Relaxed structures from a DFT study of CCCHCHCC adsorbed on Al/Ir-terminated IrAl(110)

They can include metastable forms and reference structures, such as a clean host or a free molecule. Learned potentials proposed many of the starting structures, and made any amorphous part.

A slab (Al32C6H2Ir32), relaxed in rev-vdW-DF2 with the first 32 atoms held:
72
Lattice="10.4141 0 0 -3.4714 9.8185 0 0 0 25" pbc="T T F"
Ir 0.868 1.227 6
Al 3.471 1.227 6
Ir 6.075 1.227 6
Al 8.678 1.227 6
Al 0 3.682 6
Ir 2.603 3.682 6
Al 5.207 3.682 6
Ir 7.81 3.682 6
Ir -0.868 6.136 6
Al 1.736 6.136 6
Ir 4.339 6.136 6
Al 6.943 6.136 6
Al -1.736 8.591 6
Ir 0.868 8.591 6
Al 3.471 8.591 6
Ir 6.075 8.591 6
Al 0 0 8.126
Ir 2.603 0 8.126
Al 5.207 0 8.126
Ir 7.81 0 8.126
Ir -0.868 2.455 8.126
Al 1.736 2.455 8.126
Ir 4.339 2.455 8.126
Al 6.943 2.455 8.126
Al -1.736 4.909 8.126
Ir 0.868 4.909 8.126
Al 3.471 4.909 8.126
Ir 6.075 4.909 8.126
Ir -2.603 7.364 8.126
Al 0 7.364 8.126
Ir 2.603 7.364 8.126
Al 5.207 7.364 8.126
Ir 6.082 1.237 10.194
Ir 2.611 3.692 10.194
Al 5.229 3.713 10.238
Ir -0.875 6.125 10.194
Al 6.919 6.103 10.237
Ir 6.067 8.58 10.194
Ir 0.874 1.222 10.257
Al 3.484 1.245 10.271
Al 8.679 1.21 10.266
Ir 7.87 3.639 10.252
Al 0.016 3.686 10.265
Al 1.719 6.131 10.266
Ir 4.279 6.178 10.252
Al -1.749 8.572 10.27
Ir 0.861 8.595 10.257
Al 3.47 8.608 10.265
Ir 7.81 -0.001 12.274
Ir 4.399 2.538 12.253
Ir 0.868 4.908 12.274
Ir 6.074 4.908 12.274
Ir 7.749 7.277 12.252
Al 5.276 0.199 12.44
Ir -0.792 2.4 12.395
Al 1.902 2.586 12.44
Al -0.169 7.228 12.439
Ir 2.527 7.416 12.395
Al 6.871 9.615 12.438
Ir -0.869 9.817 12.35
Al 6.98 2.487 12.54
Al 8.659 4.86 12.54
Al 3.49 4.955 12.54
Al 5.167 7.329 12.54
C 0.365 1.578 13.684
C 1.365 8.233 13.683
C 1.451 0.805 13.991
C 0.273 8.998 13.989
C 2.036 0.381 15.244
C -0.321 9.408 15.243
H 1.577 0.702 16.182
H 0.136 9.078 16.18

A slab (Al32C6H2Ir32), relaxed in rev-vdW-DF2 with the first 32 atoms held:
72
Lattice="10.4141 0 0 -3.4714 9.8185 0 0 0 25" pbc="T T F"
Ir 0.868 1.227 6
Al 3.471 1.227 6
Ir 6.075 1.227 6
Al 8.678 1.227 6
Al 0 3.682 6
Ir 2.603 3.682 6
Al 5.207 3.682 6
Ir 7.81 3.682 6
Ir -0.868 6.136 6
Al 1.736 6.136 6
Ir 4.339 6.136 6
Al 6.943 6.136 6
Al -1.736 8.591 6
Ir 0.868 8.591 6
Al 3.471 8.591 6
Ir 6.075 8.591 6
Al 0 0 8.126
Ir 2.603 0 8.126
Al 5.207 0 8.126
Ir 7.81 0 8.126
Ir -0.868 2.455 8.126
Al 1.736 2.455 8.126
Ir 4.339 2.455 8.126
Al 6.943 2.455 8.126
Al -1.736 4.909 8.126
Ir 0.868 4.909 8.126
Al 3.471 4.909 8.126
Ir 6.075 4.909 8.126
Ir -2.603 7.364 8.126
Al 0 7.364 8.126
Ir 2.603 7.364 8.126
Al 5.207 7.364 8.126
Ir 0.827 1.248 10.232
Al 3.449 1.233 10.24
Ir 6.061 1.22 10.195
Al 8.66 1.212 10.242
Ir 2.596 3.69 10.196
Ir 7.82 3.701 10.227
Al 1.732 6.149 10.242
Ir 4.341 6.129 10.223
Ir -0.898 6.159 10.223
Ir 0.86 8.596 10.201
Al 0.018 3.698 10.271
Al 5.188 3.686 10.277
Al 6.923 6.131 10.263
Al -1.731 8.615 10.282
Al 3.468 8.588 10.287
Ir 6.101 8.602 10.256
Ir 2.619 0.047 12.276
Ir 7.73 0.12 12.334
Ir 4.259 2.437 12.274
Ir 9.433 2.418 12.32
Ir 0.905 4.977 12.266
Ir 2.543 7.361 12.288
Al 6.779 2.524 12.367
Al -1.588 4.849 12.443
Ir 5.968 4.987 12.357
Ir 7.677 7.314 12.38
Al 1.675 2.483 12.487
Al -0.042 7.401 12.495
Al 5.075 7.468 12.474
Al 5.178 0 12.553
Al 3.446 4.909 12.569
Al -3.322 9.728 12.7
C 9.206 0.752 13.818
C 7.523 5.992 13.791
C 8.632 1.912 14.202
C 7.457 4.75 14.214
C 7.976 2.544 15.287
C 7.487 3.829 15.303
H 7.858 1.947 16.196
H 7.039 4.188 16.236

A slab (Al32C6H2Ir32), relaxed in rev-vdW-DF2 with the first 32 atoms held:
72
Lattice="10.4141 0 0 -3.4714 9.8185 0 0 0 25" pbc="T T F"
Ir 0.868 1.227 6
Al 3.471 1.227 6
Ir 6.075 1.227 6
Al 8.678 1.227 6
Al 0 3.682 6
Ir 2.603 3.682 6
Al 5.207 3.682 6
Ir 7.81 3.682 6
Ir -0.868 6.136 6
Al 1.736 6.136 6
Ir 4.339 6.136 6
Al 6.943 6.136 6
Al -1.736 8.591 6
Ir 0.868 8.591 6
Al 3.471 8.591 6
Ir 6.075 8.591 6
Al 0 0 8.126
Ir 2.603 0 8.126
Al 5.207 0 8.126
Ir 7.81 0 8.126
Ir -0.868 2.455 8.126
Al 1.736 2.455 8.126
Ir 4.339 2.455 8.126
Al 6.943 2.455 8.126
Al -1.736 4.909 8.126
Ir 0.868 4.909 8.126
Al 3.471 4.909 8.126
Ir 6.075 4.909 8.126
Ir -2.603 7.364 8.126
Al 0 7.364 8.126
Ir 2.603 7.364 8.126
Al 5.207 7.364 8.126
Ir 0.889 1.209 10.221
Ir 6.109 1.225 10.222
Al 3.498 1.251 10.24
Al -0.009 3.672 10.245
Ir 2.604 3.682 10.194
Al 5.216 3.692 10.245
Ir 7.811 3.682 10.204
Ir -0.902 6.139 10.222
Al 1.709 6.113 10.24
Ir 4.318 6.155 10.221
Ir 0.868 8.591 10.207
Al 8.681 1.238 10.303
Al 6.941 6.126 10.303
Al -1.743 8.578 10.264
Al 3.479 8.604 10.264
Ir 6.075 8.591 10.278
Ir -0.834 2.507 12.288
Ir 4.352 2.495 12.259
Ir 0.856 4.869 12.259
Ir 6.041 4.857 12.288
Ir 2.534 7.437 12.323
Ir -0.797 9.745 12.322
Ir 7.712 0.01 12.385
Ir -2.504 7.355 12.386
Al 5.168 0.082 12.498
Al 10.304 0.104 12.472
Al 1.756 2.45 12.484
Al 3.451 4.914 12.484
Al 0.04 7.282 12.498
Al 5.318 7.26 12.473
Al 6.973 2.462 12.564
Al 8.648 4.902 12.564
C 3.62 7.94 13.795
C -1.884 9.243 13.794
C 4.679 8.485 14.326
C -2.943 8.7 14.325
C 5.4 8.553 15.556
C 6.75 8.635 15.555
H 4.833 8.503 16.488
H 7.317 8.686 16.487

A slab (Al32C6H2Ir32), relaxed in rev-vdW-DF2 with the first 32 atoms held:
72
Lattice="10.4141 0 0 -3.4714 9.8185 0 0 0 25" pbc="T T F"
Ir 0.868 1.227 6
Al 3.471 1.227 6
Ir 6.075 1.227 6
Al 8.678 1.227 6
Al 0 3.682 6
Ir 2.603 3.682 6
Al 5.207 3.682 6
Ir 7.81 3.682 6
Ir -0.868 6.136 6
Al 1.736 6.136 6
Ir 4.339 6.136 6
Al 6.943 6.136 6
Al -1.736 8.591 6
Ir 0.868 8.591 6
Al 3.471 8.591 6
Ir 6.075 8.591 6
Al 0 0 8.126
Ir 2.603 0 8.126
Al 5.207 0 8.126
Ir 7.81 0 8.126
Ir -0.868 2.455 8.126
Al 1.736 2.455 8.126
Ir 4.339 2.455 8.126
Al 6.943 2.455 8.126
Al -1.736 4.909 8.126
Ir 0.868 4.909 8.126
Al 3.471 4.909 8.126
Ir 6.075 4.909 8.126
Ir -2.603 7.364 8.126
Al 0 7.364 8.126
Ir 2.603 7.364 8.126
Al 5.207 7.364 8.126
Ir 0.867 1.239 10.231
Ir 6.07 1.229 10.194
Ir 2.608 3.684 10.196
Al 5.205 3.684 10.248
Ir 7.83 3.674 10.225
Ir 4.336 6.137 10.193
Ir 0.836 8.61 10.22
Al 3.463 8.587 10.244
Ir 6.079 8.57 10.219
Al 3.476 1.243 10.261
Al 8.673 1.212 10.276
Al 0.009 3.695 10.254
Al 1.75 6.148 10.27
Al 6.929 6.129 10.285
Ir -0.882 6.154 10.254
Al -1.753 8.589 10.276
Ir -0.784 2.484 12.345
Ir 4.342 2.47 12.272
Ir 0.908 4.904 12.252
Ir 6.025 4.871 12.267
Ir 2.628 7.412 12.275
Ir 4.28 9.8 12.268
Ir 7.7 7.432 12.376
Ir -0.981 9.813 12.372
Al 5.174 0.011 12.496
Al 10.301 0.053 12.496
Al 6.929 2.436 12.463
Al 1.78 2.465 12.506
Al 3.461 4.947 12.546
Al 8.607 4.995 12.476
Al 0.127 7.307 12.507
Al 5.172 7.342 12.563
C -1.183 8.545 13.806
C 9.171 3.48 13.963
C -1.538 7.394 14.33
C -1.517 4.447 14.729
C -1.621 6.728 15.587
C -1.641 5.374 15.768
H -1.636 7.374 16.469
H -1.706 4.979 16.787
